Relaxed structures from a DFT study of S at the coincidence interface of Cu(001) with TiN(001)

They can include metastable forms and reference structures, such as a clean host or a free molecule. Learned potentials proposed many of the starting structures, and made any amorphous part.

A slab (Cu105N36STi36), relaxed in r2SCAN with the first 31 atoms held:
178
Lattice="-7.5849 5.0566 0 -5.0566 -7.5849 0 0 0 35.75" pbc="T T F"
Ti -5.434 -5.484 12.796
N -3.381 -5.057 12.801
Ti -8.009 -3.838 12.8
Ti -3.754 -2.96 12.795
Ti -10.541 -2.147 12.797
Ti -6.322 -1.265 12.835
Ti -2.104 -0.383 12.797
N -0.001 -0.001 12.756
Ti -8.89 0.43 12.795
Ti -4.635 1.309 12.8
N -2.529 1.681 12.799
N -9.263 2.527 12.801
Ti -7.211 2.954 12.796
N -5.06 3.374 12.799
N -5.921 -3.395 12.881
N -8.451 -1.667 12.879
N -4.193 -0.863 12.879
N -6.724 0.865 12.881
Cu -6.232 -3.709 14.977
Cu -8.767 -1.352 14.977
Cu -3.877 -1.178 14.977
Cu -6.413 1.179 14.977
Cu -6.346 -6.317 15.24
Cu -1.272 -1.289 15.243
Cu -11.373 -1.241 15.243
Cu -6.299 3.787 15.24
Cu -8.835 -3.83 15.317
Cu -3.756 -3.778 15.316
Cu -8.888 1.248 15.316
Cu -3.809 1.3 15.317
Cu -6.322 -1.265 15.42
S -8.421 -1.681 3.986
Ti -8.427 -1.688 6.112
N -5.482 -5.481 6.508
N -3.795 -2.948 6.508
N -10.558 -2.11 6.549
N -2.107 -0.422 6.509
N -4.636 1.261 6.509
N -7.166 2.951 6.507
Ti -10.109 -4.212 6.639
N -8.005 -3.812 6.55
Ti -5.908 -3.36 6.649
Ti -1.693 -2.519 6.649
N -6.304 -1.26 6.56
Ti -10.948 -0.004 6.638
Ti -0.01 -0.002 6.641
N -8.854 0.442 6.552
Ti -2.529 1.68 6.65
Ti -4.213 -0.839 6.661
Ti -6.751 0.829 6.65
N -7.587 -5.889 8.602
N -3.371 -5.058 8.598
N -5.899 -3.369 8.62
N -12.635 -2.527 8.589
Ti -10.464 -2.095 8.647
N -8.427 -1.686 8.643
N -4.23 -0.844 8.623
N -6.745 0.84 8.62
N -9.272 2.519 8.602
N -5.06 3.368 8.598
Ti -5.482 -5.48 8.651
Ti -8.017 -3.731 8.652
Ti -3.791 -2.941 8.656
Ti -6.383 -1.278 8.666
Ti -2.116 -0.421 8.665
Ti -8.838 0.355 8.652
Ti -4.633 1.258 8.656
Ti -7.176 2.95 8.652
Ti -5.907 -3.37 10.721
Ti -1.689 -2.52 10.704
Ti -4.217 -0.844 10.729
Ti -10.955 -0.005 10.699
Ti -0.006 -0.003 10.708
Ti -6.743 0.841 10.72
Ti -2.529 1.682 10.705
Ti -5.058 3.372 10.701
N -5.475 -5.477 10.765
N -8.008 -3.787 10.772
N -3.798 -2.951 10.774
N -10.532 -2.11 10.761
Ti -8.423 -1.689 10.8
N -6.327 -1.265 10.802
N -2.111 -0.419 10.769
N -8.848 0.415 10.771
N -4.641 1.262 10.778
N -7.167 2.947 10.765
Cu -7.554 -5.035 16.999
Cu -5.082 -5.042 16.962
Cu -7.584 -2.553 16.998
Cu -10.1 -2.506 16.962
Cu -5.033 -2.526 16.998
Cu -2.552 -2.496 17.001
Cu -10.094 -0.031 17.002
Cu -7.612 -0.003 16.998
Cu -5.061 0.024 17.001
Cu -2.545 -0.023 16.964
Cu -0.003 -0.001 16.988
Cu -7.563 2.514 16.961
Cu -5.091 2.506 17.001
Cu -6.325 -6.326 18.771
Cu -8.862 -3.796 18.777
Cu -6.313 -3.788 18.788
Cu -3.791 -3.804 18.777
Cu -11.385 -1.261 18.768
Cu -8.847 -1.275 18.788
Cu -6.323 -1.265 18.783
Cu -3.798 -1.254 18.79
Cu -1.26 -1.268 18.772
Cu -8.854 1.278 18.778
Cu -6.335 1.26 18.79
Cu -3.782 1.269 18.779
Cu -6.32 3.799 18.77
Cu -5.057 -7.583 20.569
Cu -7.583 -5.053 20.573
Cu -5.059 -5.063 20.569
Cu -10.123 -2.523 20.569
Cu -7.59 -2.534 20.576
Cu -5.052 -2.531 20.573
Cu -2.534 -2.528 20.573
Cu -10.114 -0.003 20.569
Cu -7.596 0.001 20.573
Cu -5.058 0.006 20.57
Cu -2.522 -0.002 20.57
Cu -7.584 2.536 20.573
Cu -5.061 2.529 20.57
Cu -6.324 -1.263 22.345
Cu -6.32 -6.32 22.364
Cu -8.856 -3.791 22.354
Cu -6.319 -3.793 22.359
Cu -3.793 -3.798 22.361
Cu -11.381 -1.262 22.364
Cu -8.854 -1.266 22.364
Cu -3.795 -1.262 22.355
Cu -1.263 -1.263 22.358
Cu -8.854 1.267 22.355
Cu -6.325 1.266 22.355
Cu -3.79 1.265 22.351
Cu -6.322 3.797 22.364
Cu -7.591 -5.052 24.145
Cu -7.582 -2.53 24.145
Cu -5.059 -2.524 24.142
Cu -2.53 -2.524 24.145
Cu -7.585 0 24.142
Cu -5.06 0.001 24.141
Cu -2.533 0.001 24.144
Cu -7.589 2.525 24.147
Cu -5.059 2.525 24.143
Cu -5.061 -5.054 24.155
Cu -10.114 -2.529 24.156
Cu -10.112 0.002 24.154
Cu -0.004 0 24.156
Cu -6.326 -6.318 25.942
Cu -8.857 -3.787 25.946
Cu -6.318 -3.794 25.946
Cu -3.794 -3.791 25.943
Cu -11.38 -1.262 25.939
Cu -8.849 -1.265 25.943
Cu -6.321 -1.264 25.939
Cu -3.795 -1.26 25.939
Cu -1.263 -1.26 25.945
Cu -8.856 1.261 25.946
Cu -6.325 1.262 25.939
Cu -3.796 1.266 25.938
Cu -6.323 3.792 25.943
Cu -7.601 -5.053 27.676
Cu -5.087 -5.03 27.706
Cu -10.09 -2.552 27.707
Cu -7.573 -2.53 27.676
Cu -5.054 -2.516 27.675
Cu -2.529 -2.513 27.676
Cu -10.092 0.027 27.707
Cu -7.577 -0.003 27.676
Cu -5.059 0.002 27.674
Cu -2.541 0.005 27.676
Cu -0.027 -0.026 27.704
Cu -7.59 2.516 27.677
Cu -5.065 2.518 27.674
Cu -11.384 -1.264 29.241

A slab (Cu105N36Ti36), relaxed in r2SCAN with the first 31 atoms held:
177
Lattice="-7.5849 5.0566 0 -5.0566 -7.5849 0 0 0 35.75" pbc="T T F"
Ti -5.434 -5.484 12.796
N -3.381 -5.057 12.801
Ti -8.009 -3.838 12.8
Ti -3.754 -2.96 12.795
Ti -10.541 -2.147 12.797
Ti -6.322 -1.265 12.835
Ti -2.104 -0.383 12.797
N -0.001 -0.001 12.756
Ti -8.89 0.43 12.795
Ti -4.635 1.309 12.8
N -2.529 1.681 12.799
N -9.263 2.527 12.801
Ti -7.211 2.954 12.796
N -5.06 3.374 12.799
N -5.921 -3.395 12.881
N -8.451 -1.667 12.879
N -4.193 -0.863 12.879
N -6.724 0.865 12.881
Cu -6.232 -3.709 14.977
Cu -8.767 -1.352 14.977
Cu -3.877 -1.178 14.977
Cu -6.413 1.179 14.977
Cu -6.346 -6.317 15.24
Cu -1.272 -1.289 15.243
Cu -11.373 -1.241 15.243
Cu -6.299 3.787 15.24
Cu -8.835 -3.83 15.317
Cu -3.756 -3.778 15.316
Cu -8.888 1.248 15.316
Cu -3.809 1.3 15.317
Cu -6.322 -1.265 15.42
N -5.481 -5.48 6.498
N -8.009 -3.792 6.5
N -3.796 -2.951 6.5
N -10.538 -2.108 6.499
N -6.323 -1.265 6.511
N -2.108 -0.423 6.499
N -8.85 0.42 6.5
N -4.637 1.261 6.5
N -7.165 2.949 6.498
Ti -1.691 -2.53 6.649
Ti -10.955 0 6.649
Ti -0.002 -0.001 6.641
Ti -2.531 1.688 6.65
Ti -5.058 3.367 6.65
Ti -5.9 -3.368 6.662
Ti -8.425 -1.689 6.662
Ti -4.221 -0.842 6.662
Ti -6.746 0.838 6.662
N -3.371 -5.058 8.606
N -5.9 -3.369 8.629
N -1.689 -2.529 8.606
N -8.426 -1.688 8.629
N -4.219 -0.843 8.629
N -0.002 -0.001 8.594
N -6.745 0.838 8.629
N -2.53 1.686 8.606
N -5.059 3.368 8.606
Ti -5.478 -5.474 8.656
Ti -8.005 -3.792 8.661
Ti -3.796 -2.947 8.661
Ti -10.532 -2.11 8.657
Ti -6.323 -1.265 8.675
Ti -2.114 -0.421 8.657
Ti -8.85 0.417 8.661
Ti -4.64 1.262 8.661
Ti -7.167 2.944 8.656
Ti -5.904 -3.371 10.73
Ti -1.688 -2.526 10.706
Ti -8.428 -1.686 10.732
Ti -4.217 -0.844 10.732
Ti -10.957 -0.005 10.707
Ti -0.002 -0.001 10.709
Ti -6.742 0.841 10.73
Ti -2.529 1.685 10.708
Ti -5.06 3.369 10.708
N -5.477 -5.478 10.764
N -8.006 -3.791 10.775
N -3.797 -2.949 10.774
N -10.535 -2.111 10.765
N -6.323 -1.265 10.804
N -2.111 -0.42 10.766
N -8.849 0.419 10.774
N -4.639 1.261 10.776
N -7.169 2.948 10.764
Cu -7.554 -5.035 17
Cu -5.082 -5.043 16.962
Cu -7.584 -2.554 16.998
Cu -10.1 -2.506 16.962
Cu -5.034 -2.526 16.999
Cu -2.552 -2.497 17.001
Cu -10.094 -0.032 17.002
Cu -7.612 -0.004 16.998
Cu -5.062 0.024 17.001
Cu -2.546 -0.024 16.963
Cu -0.003 -0.001 16.988
Cu -7.564 2.513 16.961
Cu -5.091 2.505 17.001
Cu -6.326 -6.327 18.77
Cu -8.862 -3.797 18.777
Cu -6.314 -3.789 18.788
Cu -3.792 -3.805 18.777
Cu -11.385 -1.262 18.768
Cu -8.847 -1.276 18.788
Cu -6.324 -1.266 18.783
Cu -3.798 -1.255 18.79
Cu -1.26 -1.269 18.771
Cu -8.855 1.277 18.778
Cu -6.335 1.26 18.79
Cu -3.782 1.268 18.779
Cu -6.32 3.798 18.77
Cu -7.584 -5.054 20.573
Cu -5.06 -5.064 20.569
Cu -10.123 -2.524 20.569
Cu -7.59 -2.535 20.576
Cu -5.053 -2.532 20.573
Cu -2.534 -2.529 20.573
Cu -10.114 -0.004 20.569
Cu -7.597 0 20.573
Cu -5.059 0.006 20.57
Cu -2.522 -0.003 20.57
Cu -0.001 0.001 20.569
Cu -7.584 2.535 20.573
Cu -5.061 2.528 20.57
Cu -6.325 -1.264 22.345
Cu -6.321 -6.322 22.364
Cu -8.857 -3.792 22.355
Cu -6.32 -3.794 22.359
Cu -3.794 -3.8 22.361
Cu -11.381 -1.264 22.365
Cu -8.855 -1.267 22.365
Cu -3.796 -1.263 22.355
Cu -1.264 -1.264 22.358
Cu -8.855 1.266 22.355
Cu -6.325 1.265 22.355
Cu -3.791 1.264 22.351
Cu -6.323 3.796 22.364
Cu -7.592 -5.053 24.146
Cu -7.583 -2.531 24.145
Cu -5.059 -2.525 24.143
Cu -2.531 -2.525 24.146
Cu -7.586 -0.001 24.143
Cu -5.061 0 24.142
Cu -2.533 0 24.144
Cu -7.59 2.524 24.147
Cu -5.06 2.524 24.143
Cu -5.061 -5.055 24.156
Cu -10.115 -2.53 24.156
Cu -10.113 0.001 24.155
Cu -0.005 -0.002 24.157
Cu -6.327 -6.319 25.942
Cu -8.858 -3.788 25.946
Cu -6.319 -3.796 25.946
Cu -3.795 -3.792 25.943
Cu -11.381 -1.264 25.94
Cu -8.85 -1.266 25.944
Cu -6.322 -1.265 25.939
Cu -3.796 -1.261 25.939
Cu -1.263 -1.261 25.946
Cu -8.857 1.26 25.947
Cu -6.326 1.261 25.939
Cu -3.797 1.265 25.938
Cu -6.324 3.791 25.944
Cu -7.603 -5.054 27.675
Cu -5.088 -5.032 27.706
Cu -10.09 -2.553 27.708
Cu -7.574 -2.531 27.676
Cu -5.054 -2.517 27.675
Cu -2.53 -2.513 27.676
Cu -10.094 0.027 27.707
Cu -7.578 -0.005 27.677
Cu -5.06 0 27.674
Cu -2.542 0.005 27.677
Cu -0.028 -0.027 27.705
Cu -7.591 2.515 27.678
Cu -5.065 2.516 27.675
Cu -11.385 -1.264 29.242
